Relaxed structures: P-3m1 Ti2O(01-11) on P-62m TaN(10-10)

2 cells of Ti2O(01-11) on 2 of TaN(10-10), with [2-1-10] along [0001]; the film is strained by −1.5% and −4.7% in the plane and +1.8% along its normal. The learned potential PET-MAD placed the film on the substrate, for up to three pairs of terminations. DFT then relaxed up to 6 Å on each side of the interface, with the rest of the substrate held and the rest of the film rigid, and the same atoms of each slab alone.

The interface (18 N, 12 O, 18 Ta and 24 Ti atoms), relaxed in r2SCAN+rVV10:
72
Lattice="2.905 0 0 0 10.3855 0 0 0 40.32" pbc="T T F"
N 0.005 4.114 7.202
N 0.005 9.307 7.202
Ta 1.457 2.806 7.583
Ta 1.457 7.998 7.583
Ta 0.001 0.018 8.858
N 0.004 2.041 8.947
Ta 0.001 5.21 8.858
N 0.004 7.234 8.947
Ta 1.454 2.6 10.45
Ta 1.454 7.793 10.45
N 0.001 4.196 10.653
N 0.001 9.389 10.653
N 0.001 1.585 11.679
N 0.001 6.778 11.679
Ta 1.453 0.003 11.92
Ta 1.453 5.196 11.92
Ta 0 2.596 13.433
N 0 4.636 13.433
Ta 0 7.789 13.433
N 0 9.829 13.433
Ta 1.452 0.008 14.95
Ta 1.452 5.16 14.941
N 0 6.739 15.14
N 0 1.583 15.2
N 0 4.178 16.231
N 0 9.392 16.215
Ta 1.452 7.78 16.322
Ta 1.452 2.592 16.443
N 0 7.142 17.717
N 0 1.993 17.92
Ta 0 5.109 18.114
Ta 2.904 10.33 18.109
Ta 1.452 7.673 19.132
Ta 1.452 2.544 19.415
N 0 4.138 20.024
N 0 8.981 20.045
Ti 1.453 5.546 20.853
Ti 0.001 0.353 21.078
O 1.453 1.813 21.538
O 0 6.832 21.704
Ti 1.453 8.419 21.705
Ti 0 3.307 21.929
Ti 1.453 1.208 23.592
Ti 0 6.35 23.591
O 1.453 7.874 23.813
O 0 2.681 23.909
Ti 0 9.387 23.985
Ti 1.453 4.191 24.072
Ti 1.453 7.508 25.924
Ti 0 2.304 25.953
O 0 8.98 26.112
O 1.453 3.779 26.171
Ti 1.453 0.061 26.279
Ti 0 5.253 26.279
Ti 1.453 3.471 28.267
Ti 0.001 8.663 28.267
O 0 4.935 28.415
O 1.453 10.127 28.415
Ti 0.001 1.214 28.581
Ti 1.453 6.407 28.581
Ti 0.001 4.596 30.525
Ti 1.453 9.789 30.525
O 0.001 0.853 30.682
O 1.454 6.045 30.682
Ti 1.455 2.316 30.882
Ti 0.003 7.509 30.882
Ti 2.904 0.633 32.759
Ti 1.452 5.825 32.759
O 1.454 2.081 33.131
Ti 0.003 3.473 33.053
O 0.002 7.274 33.131
Ti 1.455 8.666 33.053

The strained slab of P-3m1 Ti2O(01-11) alone (12 O and 24 Ti atoms), relaxed in r2SCAN+rVV10:
36
Lattice="2.905 0 0 0 10.3855 0 0 0 25.6" pbc="T T F"
O 1.45 1.388 6.886
O 2.903 6.581 6.886
Ti 1.45 5.162 6.965
Ti 2.903 10.355 6.965
Ti 2.903 2.798 7.323
Ti 1.45 7.991 7.323
Ti 1.45 1.125 9.148
Ti 2.903 6.318 9.148
O 2.903 2.59 9.385
O 1.45 7.783 9.385
Ti 1.45 4.066 9.548
Ti 2.903 9.259 9.548
Ti 2.903 2.221 11.47
Ti 1.45 7.414 11.47
O 1.45 3.697 11.656
O 2.903 8.889 11.656
Ti 2.903 5.163 11.806
Ti 1.45 10.356 11.806
Ti 1.451 3.38 13.793
Ti 2.903 8.573 13.793
O 2.903 4.844 13.941
O 1.45 10.037 13.941
Ti 2.903 1.123 14.108
Ti 1.451 6.316 14.108
Ti 2.903 4.505 16.051
Ti 1.451 9.698 16.051
O 2.904 0.762 16.208
O 1.451 5.955 16.208
Ti 1.453 2.226 16.409
Ti 0 7.419 16.409
Ti 2.902 0.542 18.286
Ti 1.45 5.735 18.286
Ti 0 3.382 18.58
Ti 1.453 8.575 18.58
O 1.452 1.99 18.658
O 2.904 7.183 18.658

The interface (18 N, 12 O, 18 Ta and 24 Ti atoms), relaxed in r2SCAN+rVV10:
72
Lattice="2.905 0 0 0 10.3855 0 0 0 40.32" pbc="T T F"
Ta 1.453 0.236 7.339
N 0.005 1.69 7.314
Ta 1.453 5.429 7.339
N 0.005 6.883 7.314
N 0.002 4.234 8.266
N 0.002 9.427 8.266
Ta 1.455 2.652 8.604
Ta 1.455 7.845 8.604
Ta 0.001 0 10.132
N 0.002 2.042 10.098
Ta 0.001 5.192 10.132
N 0.002 7.235 10.098
Ta 1.453 2.595 11.611
Ta 1.453 7.788 11.611
N 0 4.173 11.889
N 0 9.366 11.889
N 0 1.577 12.853
N 0 6.769 12.853
Ta 1.452 0 13.121
Ta 1.452 5.193 13.121
Ta 0.002 2.592 14.633
N 0.002 4.619 14.634
Ta 0.003 7.786 14.608
N 0.002 9.836 14.592
Ta 1.456 0.036 16.073
Ta 1.457 5.149 16.158
N 0.005 6.733 16.349
N 0.004 1.597 16.409
N 0.007 9.355 17.217
N 0.005 4.17 17.456
Ta 1.458 7.803 17.54
Ta 1.459 2.535 17.754
N 0.007 7.408 19.049
Ta 0.011 10.253 19.004
N 0.009 1.869 19.138
Ta 0.006 5.352 19.121
Ti 1.463 7.965 20.477
Ti 0.02 2.966 20.874
O 1.469 1.657 21.589
O 0.016 6.882 21.556
Ti 1.471 5.34 21.685
Ti 0.012 0.089 21.8
Ti 0.019 7.453 23.448
Ti 1.472 2.242 23.509
O 1.472 5.936 23.748
O 0.019 0.741 23.794
Ti 0.02 4.431 23.952
Ti 1.471 9.613 23.99
Ti 1.474 6.307 25.825
Ti 0.022 1.108 25.859
O 0.022 4.833 26.06
O 1.475 10.024 26.091
Ti 1.475 3.357 26.204
Ti 0.023 8.55 26.204
Ti 0.023 5.14 28.192
Ti 1.476 10.333 28.192
O 1.475 3.676 28.34
O 0.023 8.869 28.34
Ti 0.023 2.204 28.506
Ti 1.476 7.396 28.506
Ti 1.476 4.014 30.45
Ti 0.023 9.207 30.45
O 0.024 2.565 30.607
O 1.476 7.758 30.607
Ti 1.478 1.101 30.807
Ti 0.025 6.294 30.807
Ti 0.022 2.785 32.684
Ti 1.474 7.978 32.684
Ti 1.478 5.138 32.978
Ti 0.025 10.33 32.978
O 1.477 1.337 33.057
O 0.024 6.529 33.057

The interface (18 N, 12 O, 18 Ta and 24 Ti atoms), relaxed in r2SCAN+rVV10:
72
Lattice="2.905 0 0 0 10.3855 0 0 0 40.32" pbc="T T F"
Ta 0.007 2.646 7.241
Ta 0.007 7.839 7.241
N 0.003 4.528 7.378
N 0.003 9.721 7.378
Ta 1.456 5.159 8.735
Ta 1.456 10.351 8.735
N 0.003 1.628 8.961
N 0.003 6.821 8.961
N 0.003 4.198 10.046
N 0.003 9.39 10.046
Ta 1.455 2.612 10.27
Ta 1.455 7.804 10.27
Ta 0.002 0.012 11.786
N 0.002 2.032 11.764
Ta 0.002 5.205 11.786
N 0.002 7.225 11.764
Ta 1.452 2.596 13.276
Ta 1.452 7.789 13.276
N 0 4.173 13.543
N 0 9.366 13.543
N 0 1.58 14.502
N 0 6.76 14.506
Ta 1.452 5.192 14.802
Ta 1.452 10.38 14.761
N 2.905 9.81 16.244
Ta 2.905 2.612 16.263
N 2.904 4.644 16.322
Ta 2.904 7.771 16.268
Ta 1.452 0.036 17.706
Ta 1.452 5.232 17.846
N 2.904 1.577 18.009
N 2.904 6.786 18.067
N 2.904 9.49 19.027
Ta 1.451 7.925 19.121
Ta 1.452 2.61 19.158
N 2.904 4.269 19.228
Ti 1.448 4.64 20.902
Ti 2.902 9.615 21.114
O 1.449 0.65 21.454
O 2.901 5.858 21.615
Ti 2.901 2.118 21.711
Ti 1.448 7.304 21.697
Ti 1.449 0.241 23.525
Ti 2.901 5.374 23.561
O 2.901 1.717 23.782
O 1.448 6.9 23.778
Ti 2.901 8.409 23.936
Ti 1.448 3.194 23.956
Ti 2.901 1.354 25.858
Ti 1.448 6.553 25.874
O 1.448 2.825 26.068
O 2.901 8.024 26.053
Ti 2.9 4.297 26.206
Ti 1.448 9.49 26.206
Ti 1.448 2.514 28.194
Ti 2.901 7.707 28.194
O 2.901 3.978 28.342
O 1.448 9.171 28.342
Ti 2.901 0.258 28.508
Ti 1.448 5.45 28.508
Ti 2.901 3.64 30.451
Ti 1.448 8.832 30.451
O 1.449 5.089 30.609
O 2.901 10.282 30.609
Ti 1.45 1.36 30.809
Ti 2.903 6.553 30.809
Ti 1.447 4.869 32.686
Ti 2.9 10.062 32.686
Ti 2.903 2.517 32.98
Ti 1.45 7.709 32.98
O 1.449 1.125 33.058
O 2.902 6.317 33.058
